Relaxed surfaces of S2Nb2P11Ni7Mo3 (P3m1)

Miller indices refer to the conventional cell with roughly a = 3.4 Å, c = 35.7 Å. A slab's termination, or an adsorbate's site, needn't be the most stable one. Unless it was free, the lattice is the bulk crystal's, which may come from another functional.

A (0001) slab (3 Mo, 2 Nb, 7 Ni, 11 P and 2 S atoms), relaxed in r2SCAN with the first 19 atoms held:
25
Lattice="3.3682 0 0 -1.6841 2.917 0 0 0 47.4118" pbc="T T F"
Ni 0 0 11.727
P 1.684 0.972 12.946
Ni 0 0 14.213
P 0 1.945 15.427
Mo 0 0 16.959
P 0 1.945 18.478
Ni 0 0 19.718
P 1.684 0.972 20.961
Mo 0 0 22.477
P 1.684 0.972 24.009
Ni 0 0 25.221
P 0 1.945 26.464
Ni 0 0 27.715
P 1.684 0.972 28.926
Mo 0 0 30.453
P 1.684 0.972 31.981
Ni 0 0 33.197
P 0 1.945 34.466
Ni 0 0 35.684
S 1.684 0.972 7.387
Nb 0 0 8.921
P 0 1.945 10.571
P 1.684 0.972 36.842
Nb 0 0 38.49
S 0 1.945 40.025

A (0001) slab (3 Mo, 2 Nb, 7 Ni, 11 P and 2 S atoms), relaxed in RPBE with the first 19 atoms held:
25
Lattice="3.3682 0 0 -1.6841 2.917 0 0 0 47.667" pbc="T T F"
Ni 0 0 11.755
P 1.684 0.972 12.99
Ni 0 0 14.272
P 0 1.945 15.501
Mo 0 0 17.035
P 0 1.945 18.558
Ni 0 0 19.811
P 1.684 0.972 21.066
Mo 0 0 22.587
P 1.684 0.972 24.122
Ni 0 0 25.349
P 0 1.945 26.609
Ni 0 0 27.875
P 1.684 0.972 29.101
Mo 0 0 30.632
P 1.684 0.972 32.162
Ni 0 0 33.392
P 0 1.945 34.677
Ni 0 0 35.912
S 1.684 0.972 7.329
Nb 0 0 8.892
P 0 1.945 10.552
P 1.684 0.972 37.116
Nb 0 0 38.776
S 0 1.945 40.339

A (0001) slab (3 Mo, 2 Nb, 7 Ni, 11 P and 2 S atoms), relaxed in RPBE with the first 12 atoms held:
25
Lattice="3.3682 0 0 -1.6841 2.917 0 0 0 47.667" pbc="T T F"
S 1.684 0.972 6.079
Nb 0 0 7.642
P 0 1.945 9.302
Ni 0 0 10.505
P 1.684 0.972 11.74
Ni 0 0 13.022
P 0 1.945 14.251
Mo 0 0 15.785
P 0 1.945 17.308
Ni 0 0 18.561
P 1.684 0.972 19.816
Mo 0 0 21.337
P 1.684 0.972 22.884
Ni 0 0 24.135
P 0 1.945 25.413
Ni 0 0 26.697
P 1.684 0.972 27.949
Mo 0 0 29.489
P 1.684 0.972 31.028
Ni 0 0 32.282
P 0 1.945 33.588
Ni 0 0 34.841
P 1.684 0.972 36.039
Nb 0 0 37.7
S 0 1.945 39.263

A (0001) slab with C added as an adsorbate (1 C, 12 Mo, 8 Nb, 28 Ni, 44 P and 8 S atoms), relaxed in RPBE with the first 52 atoms held:
101
Lattice="6.7364 0 0 -3.3682 5.8339 0 0 0 47.667" pbc="T T F"
S 0 1.945 6.078
S 3.368 1.945 6.078
S -1.684 4.862 6.078
S 1.684 4.862 6.078
Nb 0 0 7.641
Nb 3.368 0 7.641
Nb -1.684 2.917 7.641
Nb 1.684 2.917 7.641
P 1.684 0.972 9.301
P 5.052 0.972 9.301
P 0 3.889 9.301
P 3.368 3.889 9.301
Ni 0 0 10.505
Ni 3.368 0 10.505
Ni -1.684 2.917 10.505
Ni 1.684 2.917 10.505
P 0 1.945 11.74
P 3.368 1.945 11.74
P -1.684 4.862 11.74
P 1.684 4.862 11.74
Ni 0 0 13.025
Ni 3.368 0 13.025
Ni -1.684 2.917 13.025
Ni 1.684 2.917 13.025
P 1.684 0.972 14.255
P 5.052 0.972 14.255
P 0 3.889 14.255
P 3.368 3.889 14.255
Mo 0 0 15.785
Mo 3.368 0 15.785
Mo -1.684 2.917 15.785
Mo 1.684 2.917 15.785
P 1.684 0.972 17.316
P 5.052 0.972 17.316
P 0 3.889 17.316
P 3.368 3.889 17.316
Ni 0 0 18.542
Ni 3.368 0 18.542
Ni -1.684 2.917 18.542
Ni 1.684 2.917 18.542
P 0 1.945 19.808
P 3.368 1.945 19.808
P -1.684 4.862 19.808
P 1.684 4.862 19.808
Ni 0 0 21.068
Ni 3.368 0 21.068
Ni -1.684 2.917 21.068
Ni 1.684 2.917 21.068
P 1.684 0.972 22.295
P 5.052 0.972 22.295
P 0 3.889 22.295
P 3.368 3.889 22.295
Mo 0 0.001 23.846
Mo 3.369 0.001 23.846
Mo -1.683 2.917 23.846
Mo 1.684 2.917 23.846
P 1.685 0.973 25.379
P 5.053 0.973 25.379
P 0.001 3.89 25.379
P 3.369 3.89 25.378
Ni 0.001 0 26.656
Ni 3.369 0.002 26.657
Ni -1.685 2.919 26.657
Ni 1.687 2.918 26.657
P 0.001 1.948 27.932
P 3.369 1.947 27.937
P -1.684 4.863 27.937
P 1.687 4.863 27.935
Mo 0.001 0.009 29.467
Mo 3.37 0.001 29.465
Mo -1.68 2.917 29.469
Mo 1.683 2.918 29.469
P 3.37 1.944 31.01
P 0.002 1.951 31.024
P -1.683 4.865 31.005
P 1.687 4.865 31.007
Ni 1.699 2.927 32.268
Ni 5.041 2.928 32.268
Ni -3.365 5.829 32.26
Ni 0 5.832 32.263
P 1.685 0.977 33.557
P 5.056 0.976 33.556
P 0.002 3.891 33.56
P 3.371 3.903 33.579
Ni 0.003 0.024 34.821
Ni 3.37 0.006 34.817
Ni -1.665 2.923 34.817
Ni 1.675 2.925 34.815
P 3.371 1.951 36.007
P -1.687 4.895 36.03
P 1.694 4.896 36.032
P 0.008 1.936 36.055
Nb 3.374 0.004 37.7
Nb 1.72 2.949 37.661
Nb 5.013 2.953 37.66
Nb 3.372 5.76 37.804
C 3.385 3.788 38.844
S 1.732 1.053 39.246
S 5.005 1.052 39.245
S 0 3.903 39.234
S 3.359 4.551 40.316

A (0001) slab (12 Mo, 8 Nb, 28 Ni, 44 P and 8 S atoms), relaxed in RPBE with the first 52 atoms held:
100
Lattice="6.7364 0 0 -3.3682 5.8339 0 0 0 47.667" pbc="T T F"
S 0 1.945 6.078
S 3.368 1.945 6.078
S -1.684 4.862 6.078
S 1.684 4.862 6.078
Nb 0 0 7.641
Nb 3.368 0 7.641
Nb -1.684 2.917 7.641
Nb 1.684 2.917 7.641
P 1.684 0.972 9.301
P 5.052 0.972 9.301
P 0 3.889 9.301
P 3.368 3.889 9.301
Ni 0 0 10.505
Ni 3.368 0 10.505
Ni -1.684 2.917 10.505
Ni 1.684 2.917 10.505
P 0 1.945 11.74
P 3.368 1.945 11.74
P -1.684 4.862 11.74
P 1.684 4.862 11.74
Ni 0 0 13.025
Ni 3.368 0 13.025
Ni -1.684 2.917 13.025
Ni 1.684 2.917 13.025
P 1.684 0.972 14.255
P 5.052 0.972 14.255
P 0 3.889 14.255
P 3.368 3.889 14.255
Mo 0 0 15.785
Mo 3.368 0 15.785
Mo -1.684 2.917 15.785
Mo 1.684 2.917 15.785
P 1.684 0.972 17.316
P 5.052 0.972 17.316
P 0 3.889 17.316
P 3.368 3.889 17.316
Ni 0 0 18.542
Ni 3.368 0 18.542
Ni -1.684 2.917 18.542
Ni 1.684 2.917 18.542
P 0 1.945 19.808
P 3.368 1.945 19.808
P -1.684 4.862 19.808
P 1.684 4.862 19.808
Ni 0 0 21.068
Ni 3.368 0 21.068
Ni -1.684 2.917 21.068
Ni 1.684 2.917 21.068
P 1.684 0.972 22.295
P 5.052 0.972 22.295
P 0 3.889 22.295
P 3.368 3.889 22.295
Mo 1.684 2.915 23.845
Mo 5.052 2.915 23.845
Mo 0 5.832 23.845
Mo 3.368 5.832 23.845
P 1.684 0.968 25.377
P 5.052 0.968 25.377
P 0 3.885 25.377
P 3.368 3.885 25.377
Ni 1.684 2.91 26.655
Ni 5.052 2.91 26.655
Ni 0 5.827 26.656
Ni 3.368 5.827 26.655
P 0 1.936 27.932
P 3.368 1.936 27.932
P -1.684 4.853 27.932
P 1.684 4.853 27.932
Mo 1.684 2.907 29.467
Mo 5.052 2.907 29.467
Mo 0 5.823 29.467
Mo 3.368 5.823 29.467
P 0 1.933 31.01
P 3.368 1.933 31.01
P -1.684 4.85 31.011
P 1.684 4.85 31.011
Ni 1.683 2.904 32.262
Ni 5.052 2.904 32.262
Ni 0 5.821 32.263
Ni 3.368 5.821 32.262
P 1.684 0.955 33.562
P 5.052 0.955 33.562
P -0.001 3.872 33.563
P 3.368 3.872 33.562
Ni 1.682 2.895 34.824
Ni 5.053 2.895 34.824
Ni -0.001 5.812 34.823
Ni 3.368 5.813 34.824
P -0.001 1.923 36.026
P 3.368 1.923 36.024
P -1.685 4.841 36.025
P 1.684 4.841 36.025
Nb 1.684 2.896 37.686
Nb 5.051 2.896 37.686
Nb -0.001 5.813 37.685
Nb 3.368 5.813 37.686
S 1.683 0.951 39.246
S 5.051 0.951 39.246
S 0 3.868 39.246
S 3.368 3.867 39.247

A (0001) slab with CH3 added as an adsorbate (1 C, 3 H, 12 Mo, 8 Nb, 28 Ni, 44 P and 8 S atoms), relaxed in RPBE with the first 52 atoms held:
104
Lattice="6.7364 0 0 -3.3682 5.8339 0 0 0 47.667" pbc="T T F"
S 0 1.945 6.078
S 3.368 1.945 6.078
S -1.684 4.862 6.078
S 1.684 4.862 6.078
Nb 0 0 7.641
Nb 3.368 0 7.641
Nb -1.684 2.917 7.641
Nb 1.684 2.917 7.641
P 1.684 0.972 9.301
P 5.052 0.972 9.301
P 0 3.889 9.301
P 3.368 3.889 9.301
Ni 0 0 10.505
Ni 3.368 0 10.505
Ni -1.684 2.917 10.505
Ni 1.684 2.917 10.505
P 0 1.945 11.74
P 3.368 1.945 11.74
P -1.684 4.862 11.74
P 1.684 4.862 11.74
Ni 0 0 13.025
Ni 3.368 0 13.025
Ni -1.684 2.917 13.025
Ni 1.684 2.917 13.025
P 1.684 0.972 14.255
P 5.052 0.972 14.255
P 0 3.889 14.255
P 3.368 3.889 14.255
Mo 0 0 15.785
Mo 3.368 0 15.785
Mo -1.684 2.917 15.785
Mo 1.684 2.917 15.785
P 1.684 0.972 17.316
P 5.052 0.972 17.316
P 0 3.889 17.316
P 3.368 3.889 17.316
Ni 0 0 18.542
Ni 3.368 0 18.542
Ni -1.684 2.917 18.542
Ni 1.684 2.917 18.542
P 0 1.945 19.808
P 3.368 1.945 19.808
P -1.684 4.862 19.808
P 1.684 4.862 19.808
Ni 0 0 21.068
Ni 3.368 0 21.068
Ni -1.684 2.917 21.068
Ni 1.684 2.917 21.068
P 1.684 0.972 22.295
P 5.052 0.972 22.295
P 0 3.889 22.295
P 3.368 3.889 22.295
Mo 0 0 23.845
Mo 3.368 0 23.845
Mo -1.684 2.917 23.845
Mo 1.684 2.917 23.845
P 1.684 0.972 25.379
P 5.052 0.972 25.378
P 0 3.889 25.378
P 3.368 3.889 25.378
Ni 0 0 26.657
Ni 3.368 0 26.657
Ni -1.684 2.917 26.658
Ni 1.684 2.917 26.657
P -0.001 1.945 27.934
P 3.369 1.945 27.934
P -1.684 4.861 27.934
P 1.684 4.862 27.934
Mo 0.002 0.001 29.47
Mo 3.366 0.001 29.47
Mo -1.684 2.917 29.472
Mo 1.684 2.915 29.47
P -0.001 1.945 31.018
P 3.369 1.945 31.018
P -1.684 4.86 31.018
P 1.684 4.862 31.003
Ni -1.684 2.917 32.271
Ni 1.684 2.927 32.26
Ni 0.009 5.829 32.26
Ni 3.359 5.828 32.26
P 1.684 0.972 33.533
P 5.053 0.971 33.566
P 0.001 3.89 33.566
P 3.367 3.89 33.566
Ni 0.018 0.01 34.831
Ni 3.351 0.011 34.831
Ni -1.684 2.917 34.836
Ni 1.684 2.897 34.831
P -0.002 1.945 36.043
P 3.369 1.946 36.043
P -1.684 4.86 36.043
P 1.684 4.862 36.006
Nb -1.684 2.917 37.682
Nb 1.683 2.982 37.685
Nb 0.057 5.803 37.685
Nb 3.313 5.8 37.685
S 1.684 0.972 39.191
S 5.056 0.972 39.268
S -0.001 3.892 39.268
S 3.366 3.886 39.268
C 1.684 0.972 41.023
H 0.748 1.434 41.354
H 2.552 1.552 41.354
H -1.616 5.765 41.354
